Relaxed point defects in Zr6As2O (C2/m)

Each is one defect in a periodic cell, named by the atoms that it adds and removes. Nearby atoms may have rearranged, and its site needn't be the most stable one. Unless it was free, the lattice is the bulk crystal's, which may come from another functional.

One interstitial He atom (As12HeO6Zr36), relaxed in r2SCAN with the lattice free:
55
Lattice="0 -10.7854 0 -5.1726 5.3927 -8.5349 0.5131 21.5708 -17.1797" pbc="T T T"
Zr -3.333 14.376 -21.894
Zr -3.333 17.979 -21.894
Zr -3.314 21.57 -21.902
Zr -4.286 8.988 -19.303
As -2.121 10.785 -19.284
Zr -4.286 12.581 -19.303
As -2.13 14.386 -19.303
Zr -4.295 16.177 -19.302
As -2.13 17.969 -19.303
Zr -1 12.603 -17.534
Zr -0.995 16.177 -17.536
Zr -1 19.752 -17.534
O 0.457 14.38 -17.176
O 0.457 17.975 -17.176
O 0.425 10.785 -17.11
Zr -3.523 7.187 -16.757
Zr -3.537 10.785 -16.784
Zr -3.523 14.383 -16.757
As -2.396 5.392 -14.968
As -2.368 9.011 -15.03
Zr -0.215 10.785 -14.974
As -2.368 12.558 -15.03
Zr -0.223 14.38 -14.996
Zr -0.223 17.975 -14.996
Zr -3.578 3.51 -13.369
Zr -3.578 7.274 -13.369
Zr -3.593 10.785 -13.325
He -3.893 5.392 -12.409
Zr -1.091 5.392 -12.388
Zr -1.184 8.989 -12.403
Zr -1.184 12.581 -12.403
Zr -4.538 -1.799 -10.704
Zr -4.538 1.798 -10.704
As -2.386 3.602 -10.719
As -2.386 7.182 -10.719
As -2.389 10.785 -10.718
Zr -4.601 5.392 -10.573
Zr -1.259 1.798 -8.962
Zr -1.259 8.986 -8.962
Zr -1.262 5.392 -8.943
O 0.204 -0.001 -8.599
O 0.194 3.579 -8.596
O 0.194 7.205 -8.596
Zr -3.781 -3.594 -8.154
Zr -3.779 -0.001 -8.171
Zr -3.781 3.593 -8.155
Zr -0.514 -0.001 -6.45
As -2.656 -5.393 -6.39
As -2.639 -1.801 -6.406
As -2.639 1.8 -6.406
Zr -0.494 3.605 -6.425
Zr -0.494 7.179 -6.425
Zr -1.433 -5.393 -3.809
Zr -1.443 -1.792 -3.788
Zr -1.443 1.791 -3.788

One interstitial Co atom (As16CoO8Zr48), relaxed in r2SCAN with the lattice free:
73
Lattice="0.2449 -7.2118 -8.6076 -0.2449 -7.2118 8.6076 -10.6153 28.8472 -8.5124" pbc="T T T"
Zr -8.975 16.236 -13.359
Zr -9.013 19.808 -13.327
Zr -6.597 10.799 -12.408
Zr -4.556 5.387 -10.764
As -7.777 12.589 -10.697
As -7.777 16.226 -10.697
Zr -9.944 18.047 -10.681
Zr -9.958 21.619 -10.739
Zr -6.658 7.196 -8.947
Zr -6.662 10.79 -8.939
Zr -6.662 14.408 -8.931
O -5.218 5.396 -8.577
O -5.218 8.995 -8.577
Zr -3.774 3.601 -8.214
Zr -9.189 19.811 -8.187
Zr -9.189 23.428 -8.187
Zr -9.193 12.594 -8.145
Zr -9.193 16.222 -8.145
Zr -0.491 -3.655 -6.472
As -2.658 -1.835 -6.456
As -2.658 1.803 -6.456
As -8.011 21.619 -6.454
Zr -0.478 -7.228 -6.414
Zr -5.88 5.387 -6.389
Zr -5.88 9.004 -6.389
As -8.024 10.812 -6.424
Zr -5.887 12.616 -6.396
As -8.055 14.408 -6.394
As -8.024 18.004 -6.424
Zr -3.834 -0.016 -4.756
Zr -9.22 19.791 -4.751
Zr -3.838 3.593 -4.745
Zr -3.838 7.196 -4.74
Zr -9.257 16.219 -4.72
Zr -1.423 -5.416 -3.826
Zr -1.461 -1.844 -3.794
Zr -1.461 1.812 -3.794
Zr -6.846 7.196 -3.789
Zr -6.842 10.804 -3.8
Zr -6.843 14.408 -3.805
As -2.625 -7.228 -2.151
Zr -4.801 1.793 -2.156
As -2.656 -3.632 -2.121
As -2.67 -0.016 -2.091
As -2.656 3.6 -2.121
Zr -4.794 5.404 -2.15
Zr -4.794 8.988 -2.15
As -8.028 12.614 -2.112
As -8.028 16.202 -2.112
Zr -10.189 17.981 -2.073
Zr -10.127 21.619 -1.952
Zr -1.487 -9.042 -0.4
Zr -1.487 -5.414 -0.4
Zr -1.492 -1.825 -0.358
Zr -1.492 1.793 -0.358
Zr -6.907 10.813 -0.331
O -0.004 -7.228 -0.104
O -0.033 -10.834 -0.016
O -0.033 -3.622 -0.016
O -5.463 5.381 0.031
O -5.463 9.01 0.031
O -0.061 -0.016 0.071
Zr -4.022 -0.016 0.401
Zr -4.018 3.579 0.394
Zr -4.019 7.196 0.385
Zr -0.799 -7.228 2.015
Zr -0.736 -3.589 2.136
As -2.897 -1.81 2.174
As -2.897 1.778 2.174
Zr -6.132 8.988 2.212
Zr -4.083 3.587 3.863
Co -0.155 -7.228 4.287
Zr -1.668 -1.827 4.782

One interstitial C atom (As16CO8Zr48), relaxed in r2SCAN with the lattice free:
73
Lattice="0.2372 -7.1839 -8.5507 -0.2372 -7.1839 8.5507 -10.6487 28.7356 -8.4656" pbc="T T T"
Zr -8.985 16.162 -13.195
Zr -9.026 19.753 -13.2
Zr -6.559 10.76 -12.275
Zr -4.437 5.386 -10.609
As -7.769 12.57 -10.616
As -7.771 16.182 -10.614
Zr -9.952 17.953 -10.615
Zr -9.952 21.554 -10.615
Zr -6.62 7.169 -8.859
Zr -6.633 10.756 -8.872
Zr -6.633 14.383 -8.872
O -5.168 5.386 -8.453
O -5.169 8.978 -8.485
O -10.612 14.38 -8.442
O -10.612 17.961 -8.442
O -10.612 21.546 -8.442
O -10.612 25.127 -8.442
Zr -3.705 3.572 -8.097
Zr -9.168 12.57 -8.088
Zr -9.153 16.162 -8.083
Zr -9.155 19.753 -8.069
Zr -9.153 23.345 -8.083
Zr -0.418 -7.182 -6.36
Zr -0.385 -3.599 -6.354
As -2.475 -1.798 -6.396
As -2.567 1.774 -6.356
Zr -5.901 12.57 -6.361
Zr -5.85 5.386 -6.305
Zr -5.847 8.98 -6.31
As -8.017 10.774 -6.322
As -8.017 14.365 -6.322
As -8.003 17.952 -6.326
As -8.003 21.555 -6.326
Zr -3.779 -0.107 -4.702
Zr -3.779 3.576 -4.695
Zr -3.779 7.195 -4.695
Zr -9.222 16.161 -4.644
Zr -9.191 19.753 -4.65
C -5.287 12.57 -4.209
Zr -1.352 -5.39 -3.774
Zr -1.311 -1.798 -3.77
Zr -6.796 7.195 -3.724
Zr -6.796 10.878 -3.717
Zr -6.796 14.261 -3.717
As -2.572 -7.181 -2.093
As -2.558 -3.594 -2.097
As -2.558 -0.003 -2.097
Zr -4.727 1.791 -2.108
As -2.572 3.584 -2.093
Zr -4.725 5.386 -2.114
Zr -4.727 8.98 -2.108
As -8.008 16.141 -2.063
Zr -10.157 17.953 -2.059
Zr -10.157 21.554 -2.059
As -8.099 12.57 -2.023
Zr -1.42 -8.982 -0.35
Zr -1.421 -5.39 -0.336
Zr -1.407 -1.798 -0.33
Zr -1.421 1.794 -0.336
Zr -6.857 10.786 -0.308
O -5.406 5.386 0.035
O -5.406 8.978 0.066
Zr -3.955 3.602 0.44
Zr -3.955 7.169 0.44
Zr -3.942 0.015 0.454
Zr -0.622 -7.182 2.197
Zr -0.655 -3.599 2.191
As -2.806 -1.798 2.197
As -2.804 1.814 2.195
Zr -6.084 8.975 2.241
Zr -4.016 3.695 3.849
Zr -1.589 -5.391 4.776
Zr -1.621 -1.798 4.782

One interstitial N atom (As16NO8Zr48), relaxed in r2SCAN with the lattice free:
73
Lattice="0.2307 -7.1838 -8.5371 -0.2307 -7.1838 8.5371 -10.645 28.7353 -8.46" pbc="T T T"
Zr -8.988 16.148 -13.213
Zr -9.017 19.741 -13.208
Zr -6.591 10.649 -12.279
Zr -4.537 5.382 -10.677
As -7.8 12.532 -10.63
As -7.803 16.148 -10.627
Zr -9.952 17.949 -10.625
Zr -9.984 21.532 -10.629
Zr -6.652 7.181 -8.878
Zr -6.652 10.747 -8.878
Zr -6.668 14.333 -8.884
O -5.203 5.372 -8.495
O -5.191 8.964 -8.485
O -10.641 17.957 -8.456
O -10.641 21.545 -8.456
O -10.641 25.118 -8.456
O -10.641 28.706 -8.456
Zr -3.755 3.563 -8.112
Zr -9.181 12.557 -8.1
Zr -9.194 16.148 -8.104
Zr -9.181 19.739 -8.1
Zr -9.181 23.332 -8.084
Zr -0.454 -7.205 -6.365
Zr -0.454 -3.602 -6.365
As -2.607 -1.788 -6.36
As -2.513 1.78 -6.407
Zr -5.87 5.362 -6.313
Zr -5.874 8.964 -6.323
As -8.026 10.768 -6.348
Zr -5.87 12.566 -6.313
As -8.043 14.354 -6.343
As -8.043 17.942 -6.343
As -8.026 21.528 -6.348
Zr -3.815 0.096 -4.711
Zr -3.815 3.465 -4.711
Zr -3.812 7.153 -4.706
Zr -9.284 16.148 -4.672
Zr -9.247 19.738 -4.671
N -5.318 1.78 -4.226
Zr -1.419 -5.404 -3.777
Zr -1.39 -1.81 -3.782
Zr -6.825 7.153 -3.747
Zr -6.825 10.775 -3.747
Zr -6.822 14.463 -3.742
As -2.611 -7.208 -2.105
As -2.611 -3.6 -2.105
As -2.594 -0.014 -2.109
Zr -4.721 1.78 -2.101
As -2.594 3.574 -2.109
Zr -4.767 5.362 -2.14
Zr -4.763 8.964 -2.13
As -8.03 12.58 -2.093
Zr -10.214 17.948 -2.092
Zr -10.183 21.53 -2.088
As -8.124 16.148 -2.046
Zr -1.456 -8.997 -0.353
Zr -1.456 -5.404 -0.369
Zr -1.456 -1.811 -0.353
Zr -1.443 1.78 -0.349
Zr -6.898 10.779 -0.347
O -5.434 5.372 0.042
O -5.446 8.964 0.032
Zr -3.969 -0.035 0.431
Zr -3.969 3.595 0.431
Zr -3.985 7.181 0.425
Zr -0.653 -7.204 2.176
Zr -0.653 -3.604 2.176
As -2.837 -1.836 2.177
As -2.834 1.78 2.174
Zr -6.147 8.964 2.185
Zr -4.042 3.591 3.831
Zr -1.584 -5.404 4.756
Zr -1.62 -1.813 4.755

One interstitial F atom (As16FO8Zr48), relaxed in r2SCAN with the lattice free:
73
Lattice="0.2355 -7.1969 -8.5549 -0.2355 -7.1969 8.5549 -10.6202 28.7875 -8.4713" pbc="T T T"
Zr -8.971 16.182 -13.248
Zr -9.006 19.769 -13.221
Zr -6.594 10.788 -12.295
Zr -4.543 5.399 -10.677
Zr -9.967 17.971 -10.654
Zr -9.974 21.589 -10.655
As -7.789 12.589 -10.624
As -7.789 16.196 -10.624
Zr -6.665 7.195 -8.875
Zr -6.662 10.791 -8.865
Zr -6.663 14.392 -8.864
O 0.23 -7.198 -8.52
O -5.207 5.408 -8.505
O -5.207 8.983 -8.505
Zr -3.752 3.599 -8.146
Zr -9.174 12.578 -8.075
Zr -9.174 16.207 -8.075
Zr -9.183 19.788 -8.093
Zr -9.183 23.391 -8.093
Zr -0.44 -7.198 -6.356
Zr -0.447 -3.58 -6.357
As -2.625 -1.805 -6.387
As -2.625 1.802 -6.387
As -8 21.589 -6.367
Zr -5.871 5.399 -6.334
Zr -5.871 8.992 -6.334
As -8.022 10.789 -6.341
Zr -5.877 12.595 -6.333
As -8.04 14.392 -6.327
As -8.022 17.996 -6.341
Zr -3.824 -0.002 -4.711
Zr -3.82 3.603 -4.716
Zr -3.803 7.195 -4.719
Zr -9.242 16.212 -4.666
Zr -9.207 19.799 -4.693
Zr -1.408 -5.379 -3.79
Zr -1.443 -1.791 -3.763
Zr -1.443 1.788 -3.763
Zr -6.825 7.195 -3.745
Zr -6.83 10.8 -3.74
Zr -6.847 14.392 -3.736
As -2.609 -7.198 -2.129
As -2.627 -3.595 -2.115
As -2.65 -0.002 -2.089
Zr -4.779 1.795 -2.122
As -2.627 3.592 -2.115
Zr -4.773 5.398 -2.123
Zr -4.773 8.993 -2.123
As -8.05 12.589 -2.064
As -8.05 16.195 -2.064
Zr -10.203 18.011 -2.099
Zr -10.145 21.589 -1.959
Zr -1.476 -9.013 -0.381
Zr -1.476 -5.384 -0.381
Zr -1.467 -1.803 -0.363
Zr -1.467 1.8 -0.363
Zr -6.898 10.796 -0.31
O -0.015 -10.797 0.008
O -0.023 -7.198 -0.019
O -0.015 -3.6 0.008
O -5.442 5.392 0.049
O -5.442 8.999 0.049
Zr -3.985 -0.002 0.419
Zr -3.987 3.595 0.409
Zr -3.987 7.195 0.409
Zr -0.74 -7.198 2.058
Zr -0.682 -3.62 2.198
As -2.835 -1.804 2.163
As -2.835 1.801 2.163
Zr -6.112 8.993 2.222
Zr -4.055 3.591 3.839
F -0.132 -7.198 4.285
Zr -1.643 -1.821 4.765

One interstitial B atom (As16BO8Zr48), relaxed in r2SCAN with the lattice free:
73
Lattice="0.2452 -7.1894 -8.5729 -0.2452 -7.1895 8.5728 -10.6398 28.7578 -8.4778" pbc="T T T"
Zr -8.992 16.105 -13.281
Zr -9.003 19.756 -13.262
Zr -6.58 10.779 -12.343
Zr -4.536 5.387 -10.706
As -7.783 12.577 -10.657
As -7.783 16.177 -10.657
Zr -9.948 17.98 -10.652
Zr -9.95 21.566 -10.676
Zr -6.649 7.187 -8.9
Zr -6.653 10.78 -8.892
Zr -6.641 14.377 -8.884
O 0.231 -7.192 -8.519
O -5.197 5.388 -8.53
O -5.197 8.987 -8.53
O -10.625 21.566 -8.541
Zr -3.74 3.595 -8.168
Zr -9.177 12.565 -8.095
Zr -9.177 16.188 -8.095
Zr -9.186 19.773 -8.122
Zr -9.186 23.359 -8.122
Zr -0.443 -7.192 -6.384
Zr -0.446 -3.606 -6.408
As -2.611 -1.802 -6.403
As -2.611 1.798 -6.403
Zr -5.858 5.387 -6.354
Zr -5.858 8.987 -6.354
As -8.026 10.771 -6.364
Zr -5.883 12.579 -6.361
As -8.041 14.377 -6.35
As -8.026 17.982 -6.364
Zr -3.848 -0.002 -4.725
Zr -3.814 3.595 -4.717
Zr -3.787 7.187 -4.722
Zr -9.248 16.187 -4.689
Zr -9.237 19.837 -4.708
Zr -1.39 -5.382 -3.798
Zr -1.402 -1.731 -3.779
Zr -1.402 1.727 -3.779
Zr -6.79 7.187 -3.762
Zr -6.825 10.784 -3.77
Zr -6.851 14.377 -3.765
As -2.598 -7.192 -2.137
As -2.612 -3.586 -2.123
As -2.677 -0.002 -2.091
Zr -4.781 1.797 -2.133
As -2.612 3.582 -2.123
Zr -4.755 5.389 -2.126
Zr -4.755 8.985 -2.126
As -8.037 12.578 -2.083
As -8.037 16.175 -2.083
Zr -10.193 17.963 -2.079
Zr -10.133 21.566 -1.988
Zr -1.461 -9.003 -0.392
Zr -1.461 -5.38 -0.392
Zr -1.453 -1.795 -0.365
Zr -1.453 1.791 -0.365
Zr -6.898 10.784 -0.319
O 0.001 -10.786 -0.005
O 0.001 -3.597 -0.005
O -5.442 5.376 0.043
O -5.442 8.998 0.043
Zr -3.989 -0.002 0.413
Zr -3.985 3.59 0.405
Zr -3.998 7.187 0.397
Zr -0.751 -7.192 2.074
Zr -0.691 -3.588 2.165
As -2.847 -1.801 2.168
As -2.847 1.796 2.168
Zr -6.129 8.985 2.212
As -8.207 14.377 2.177
Zr -4.059 3.59 3.856
B -0.122 -7.192 4.282
Zr -1.635 -1.813 4.775

One interstitial H atom (As16HO8Zr48), relaxed in r2SCAN with the lattice free:
73
Lattice="0.2479 -7.2031 -8.5476 -0.2479 -7.2031 8.5476 -10.5853 28.8126 -8.4481" pbc="T T T"
Zr -8.968 16.193 -13.216
Zr -8.967 19.801 -13.198
Zr -6.564 10.804 -12.279
Zr -4.503 5.398 -10.664
As -7.768 12.602 -10.608
As -7.768 16.205 -10.608
Zr -9.919 18.006 -10.61
Zr -9.916 21.607 -10.617
Zr -6.622 7.2 -8.852
Zr -6.63 14.404 -8.854
Zr -6.625 10.803 -8.849
O -5.18 5.397 -8.49
O -5.18 9.004 -8.49
Zr -3.734 3.598 -8.131
Zr -9.15 12.601 -8.076
Zr -9.15 16.206 -8.076
Zr -9.149 19.801 -8.087
Zr -9.149 23.412 -8.087
Zr -0.443 -7.206 -6.363
Zr -0.44 -3.606 -6.37
As -2.591 -1.804 -6.373
As -2.591 1.799 -6.373
Zr -5.856 5.398 -6.317
Zr -5.856 9.003 -6.317
As -8.01 10.801 -6.326
Zr -5.857 12.604 -6.315
As -8.014 14.404 -6.322
As -8.01 18.006 -6.326
As -8.005 21.607 -6.341
Zr -3.791 -0.003 -4.703
Zr -3.795 3.597 -4.701
Zr -3.797 7.2 -4.7
Zr -9.215 16.21 -4.65
Zr -9.216 19.817 -4.668
Zr -1.393 -5.4 -3.783
Zr -1.391 -1.793 -3.764
Zr -1.391 1.787 -3.764
Zr -6.816 7.2 -3.73
Zr -6.812 10.8 -3.732
Zr -6.81 14.404 -3.732
As -2.593 -7.206 -2.111
As -2.597 -3.603 -2.107
As -2.602 -0.003 -2.092
Zr -4.751 1.8 -2.116
As -2.597 3.598 -2.107
Zr -4.75 5.401 -2.118
Zr -4.75 9 -2.118
As -8.009 12.602 -2.058
As -8.009 16.205 -2.058
Zr -10.167 18.004 -2.063
Zr -10.17 21.607 -2.029
Zr -1.457 -9.008 -0.357
Zr -1.457 -5.403 -0.357
Zr -1.458 -1.808 -0.346
Zr -1.458 1.803 -0.346
Zr -6.873 10.801 -0.301
O -0.011 -10.807 0.008
O -0.009 -7.206 -0.007
O -0.011 -3.604 0.008
O -0.013 -0.003 0.022
O -5.428 5.402 0.057
O -5.428 8.999 0.057
Zr -3.985 -0.003 0.419
Zr -3.982 3.6 0.416
Zr -3.977 7.2 0.421
Zr -0.685 -7.206 2.144
Zr -0.688 -3.603 2.177
As -2.846 -1.804 2.173
As -2.846 1.798 2.173
Zr -6.105 9 2.232
Zr -4.043 3.6 3.847
H -0.135 -7.206 4.281
Zr -1.64 -1.809 4.765

One interstitial P atom (As16O8PZr48), relaxed in r2SCAN with the lattice free:
73
Lattice="0.25 -7.2059 -8.5896 -0.25 -7.2059 8.5895 -10.6676 28.8237 -8.4889" pbc="T T T"
Zr -8.928 16.216 -13.346
Zr -9.02 19.791 -13.293
Zr -6.585 10.787 -12.361
Zr -4.564 5.402 -10.722
As -7.787 12.595 -10.675
As -7.787 16.224 -10.675
Zr -9.969 18.024 -10.667
Zr -9.976 21.615 -10.705
Zr -6.666 7.204 -8.924
Zr -6.668 10.802 -8.911
Zr -6.661 14.41 -8.9
O -10.648 21.615 -8.583
O 0.231 -7.208 -8.504
O -5.208 5.408 -8.544
O -5.208 8.999 -8.544
Zr -3.748 3.606 -8.176
Zr -9.197 12.587 -8.092
Zr -9.197 16.233 -8.092
Zr -9.201 19.817 -8.128
Zr -9.201 23.414 -8.128
Zr -0.44 -7.208 -6.383
Zr -0.447 -3.616 -6.42
As -2.63 -1.817 -6.413
As -2.63 1.812 -6.413
Zr -5.852 5.402 -6.366
As -7.947 7.204 -6.419
Zr -5.852 9.006 -6.366
As -8 10.812 -6.397
Zr -5.88 12.619 -6.372
As -8.051 14.41 -6.355
As -8 18.007 -6.397
Zr -9.178 19.809 -4.757
Zr -3.856 -0.002 -4.731
Zr -3.832 3.62 -4.726
Zr -3.793 7.204 -4.731
Zr -9.27 16.234 -4.704
Zr -1.397 -5.384 -3.794
Zr -6.81 7.204 -3.767
Zr -6.835 10.826 -3.772
Zr -6.873 14.41 -3.767
Zr -1.488 -1.809 -3.741
Zr -1.488 1.804 -3.741
As -2.615 -7.208 -2.143
As -2.666 -3.611 -2.101
As -2.719 -0.002 -2.079
Zr -4.814 1.8 -2.132
As -2.666 3.607 -2.101
Zr -4.786 5.414 -2.126
Zr -4.786 8.994 -2.126
As -8.063 12.61 -2.082
As -8.063 16.209 -2.082
Zr -10.219 18.001 -2.078
Zr -10.114 21.615 -1.871
Zr -1.469 -9.031 -0.406
Zr -1.469 -5.385 -0.406
Zr -1.465 -1.801 -0.371
Zr -1.465 1.797 -0.371
Zr -6.918 10.812 -0.322
O 0.001 -10.811 -0.005
O 0.001 -3.605 -0.005
O -5.458 5.386 0.046
O -5.458 9.021 0.046
Zr -4 -0.002 0.426
Zr -3.998 3.596 0.413
Zr -4.006 7.204 0.402
Zr -0.803 -7.208 1.963
Zr -0.697 -3.594 2.169
As -2.854 -1.802 2.173
As -2.854 1.798 2.173
Zr -6.13 8.994 2.217
Zr -4.082 3.581 3.863
P -0.124 -7.208 4.29
Zr -1.647 -1.827 4.795
